Relaxed structures: Pm-3m TmIn3(111) on Fm-3m Pd(111)

3 cells of TmIn3(111) on 16 of Pd(111), with [11-2] along [10-1]; the film is strained by −1.2% and −1.2% in the plane and +0.9% along its normal. The learned potential PET-MAD placed the film on the substrate, for up to three pairs of terminations. DFT then relaxed up to 6 Å on each side of the interface, with the rest of the substrate held and the rest of the film rigid, and the same atoms of each slab alone.

The interface (45 In, 96 Pd and 15 Tm atoms), relaxed in r2SCAN+rVV10:
156
Lattice="11.023 0 0 -5.5115 9.5462 0 0 0 38.4" pbc="T T F"
Pd 1.381 0.795 6.986
Pd 4.136 0.795 6.986
Pd 6.892 0.795 6.986
Pd 9.648 0.795 6.986
Pd 0.003 3.182 6.986
Pd 2.758 3.182 6.986
Pd 5.514 3.182 6.986
Pd 8.27 3.182 6.986
Pd -1.375 5.568 6.986
Pd 1.381 5.568 6.986
Pd 4.136 5.568 6.986
Pd 6.892 5.568 6.986
Pd -2.753 7.955 6.986
Pd 0.003 7.955 6.986
Pd 2.758 7.955 6.986
Pd 5.514 7.955 6.986
Pd 0.001 1.588 9.241
Pd 2.757 1.588 9.241
Pd 5.513 1.588 9.241
Pd 8.268 1.588 9.241
Pd -1.377 3.975 9.241
Pd 1.379 3.975 9.241
Pd 4.135 3.975 9.241
Pd 6.89 3.975 9.241
Pd -2.755 6.361 9.241
Pd 0.001 6.361 9.241
Pd 2.757 6.361 9.241
Pd 5.513 6.361 9.241
Pd -4.133 8.748 9.241
Pd -1.377 8.748 9.241
Pd 1.379 8.748 9.241
Pd 4.135 8.748 9.241
Pd 0 0 11.469
Pd 2.756 0 11.469
Pd 5.511 0 11.469
Pd 8.267 0 11.469
Pd -1.378 2.387 11.469
Pd 1.378 2.387 11.469
Pd 4.134 2.387 11.469
Pd 6.889 2.387 11.469
Pd -2.756 4.773 11.469
Pd 0 4.773 11.469
Pd 2.756 4.773 11.469
Pd 5.511 4.773 11.469
Pd -4.134 7.16 11.469
Pd -1.378 7.16 11.469
Pd 1.378 7.16 11.469
Pd 4.134 7.16 11.469
Pd 1.366 0.801 13.717
Pd 4.123 0.817 13.696
Pd 6.879 0.803 13.72
Pd 9.636 0.802 13.71
Pd -0.011 3.188 13.724
Pd 2.747 3.191 13.721
Pd 5.498 3.191 13.721
Pd 8.257 3.188 13.716
Pd -1.39 5.569 13.69
Pd 1.382 5.567 13.691
Pd 4.123 5.574 13.722
Pd 6.866 5.569 13.694
Pd -2.771 7.965 13.691
Pd -0.005 7.965 13.688
Pd 2.745 7.965 13.718
Pd 5.501 7.964 13.725
Pd 0.023 6.346 15.89
Pd -2.813 6.355 15.902
Pd -1.383 8.807 15.901
Pd -0.02 1.59 15.974
Pd 2.744 1.604 15.966
Pd 5.494 1.598 15.973
Pd 8.267 1.595 15.967
Pd -1.387 3.998 15.985
Pd 1.366 3.995 15.973
Pd 4.121 3.987 16.001
Pd 6.874 3.986 15.965
Pd 2.74 6.372 15.964
Pd 5.503 6.366 15.973
Pd -4.136 8.747 15.988
Pd 1.35 8.76 15.987
Pd 4.119 8.772 15.975
Pd -1.378 7.161 17.95
Pd 1.379 2.391 18.177
Pd 6.896 2.379 18.174
Pd 4.141 7.159 18.175
Pd 8.274 0.003 18.297
Pd 11.021 0 18.302
Pd -1.373 2.381 18.298
Pd 4.141 2.382 18.294
Pd -2.741 4.79 18.268
Pd -0.008 4.79 18.341
Pd 2.757 4.774 18.296
Pd 5.52 4.771 18.298
Pd -4.114 7.161 18.348
Pd 1.358 7.162 18.266
Pd -2.742 9.529 18.271
Pd -0.004 9.531 18.354
Tm -1.369 7.166 20.432
In 4.098 0.824 20.519
Tm 9.653 0.8 20.535
In -1.408 3.954 20.509
Tm 4.139 3.981 20.522
In 6.893 5.524 20.516
In 1.419 5.588 20.509
In 1.43 8.726 20.513
In -4.131 8.791 20.512
In 1.391 2.379 20.722
In 6.895 2.388 20.716
In 4.134 7.162 20.719
Tm 2.305 0.757 23.232
In 7.816 0.771 23.228
In -0.474 2.367 23.228
In 5.037 2.374 23.223
In 2.306 3.978 23.227
Tm 7.819 3.98 23.232
In 5.054 5.538 23.223
In -0.463 5.565 23.165
In -3.203 7.145 23.166
Tm 2.271 7.143 23.232
In -0.467 8.724 23.169
In 5.057 8.75 23.231
In 0.456 0.774 25.854
Tm 5.967 0.775 25.854
In 3.211 2.365 25.855
In 8.721 2.368 25.857
Tm 0.456 3.957 25.854
In 5.968 3.957 25.854
In -2.301 5.547 25.855
In 3.209 5.55 25.857
In 0.456 7.139 25.854
Tm 5.967 7.139 25.854
In -2.302 8.732 25.857
In 3.211 8.729 25.855
Tm 9.64 0.77 28.465
Tm 4.128 3.952 28.465
Tm -1.383 7.134 28.465
In 4.147 0.77 28.559
In 6.869 2.344 28.561
In 1.359 2.385 28.561
In -1.364 3.953 28.559
In 1.357 5.526 28.561
In 6.87 5.567 28.561
In 4.147 7.135 28.559
In -4.154 8.708 28.561
In 1.359 8.749 28.561
Tm 2.288 0.772 31.121
Tm 7.799 3.954 31.121
Tm 2.288 7.136 31.121
In 7.79 0.772 31.341
In -0.463 2.373 31.346
In 2.278 3.954 31.341
In 5.048 5.555 31.346
In -3.234 7.137 31.341
In -0.463 8.737 31.346
In 5.053 2.349 31.35
In -0.458 5.531 31.35
In 5.053 8.713 31.35

The strained slab of Pm-3m TmIn3(111) alone (45 In and 15 Tm atoms), relaxed in r2SCAN+rVV10:
60
Lattice="11.023 0 0 -5.5115 9.5462 0 0 0 24" pbc="T T F"
In 4.163 0.811 6.527
In 1.393 2.41 6.528
In 6.894 2.375 6.51
In -1.349 3.993 6.527
In 1.382 5.558 6.51
In 6.904 5.592 6.528
In 4.163 7.175 6.527
In -4.129 8.739 6.51
In 1.393 8.774 6.528
Tm 9.666 0.813 6.848
Tm 4.155 3.995 6.848
Tm -1.357 7.177 6.848
In 7.786 0.796 9.326
In -0.434 2.414 9.32
In 5.079 2.359 9.326
In 2.275 3.978 9.326
In -0.433 5.541 9.326
In 5.078 5.596 9.32
In -3.237 7.161 9.326
In 5.079 8.723 9.326
In -0.434 8.778 9.32
Tm 2.306 0.794 9.41
Tm 7.817 3.976 9.41
Tm 2.306 7.158 9.41
In 0.465 0.788 11.998
Tm 5.976 0.788 11.998
In 3.22 2.379 11.998
In 8.73 2.381 12.001
Tm 0.465 3.97 11.998
In 5.977 3.97 11.998
In -2.292 5.561 11.998
In 3.218 5.563 12.001
In 0.465 7.152 11.998
Tm 5.976 7.152 11.998
In -2.293 8.745 12.001
In 3.22 8.743 11.998
Tm 9.649 0.783 14.609
Tm 4.137 3.965 14.609
Tm -1.374 7.147 14.609
In 4.156 0.784 14.703
In 1.368 2.398 14.705
In 6.878 2.357 14.705
In -1.355 3.966 14.703
In 1.366 5.54 14.705
In 6.879 5.58 14.705
In 4.156 7.148 14.703
In -4.145 8.722 14.705
In 1.368 8.762 14.705
Tm 2.297 0.785 17.265
Tm 7.808 3.967 17.265
Tm 2.297 7.149 17.265
In 7.798 0.786 17.485
In -0.454 2.386 17.49
In 5.062 2.363 17.494
In 2.287 3.968 17.485
In -0.449 5.545 17.494
In 5.057 5.568 17.49
In -3.225 7.15 17.485
In 5.062 8.727 17.494
In -0.454 8.751 17.49
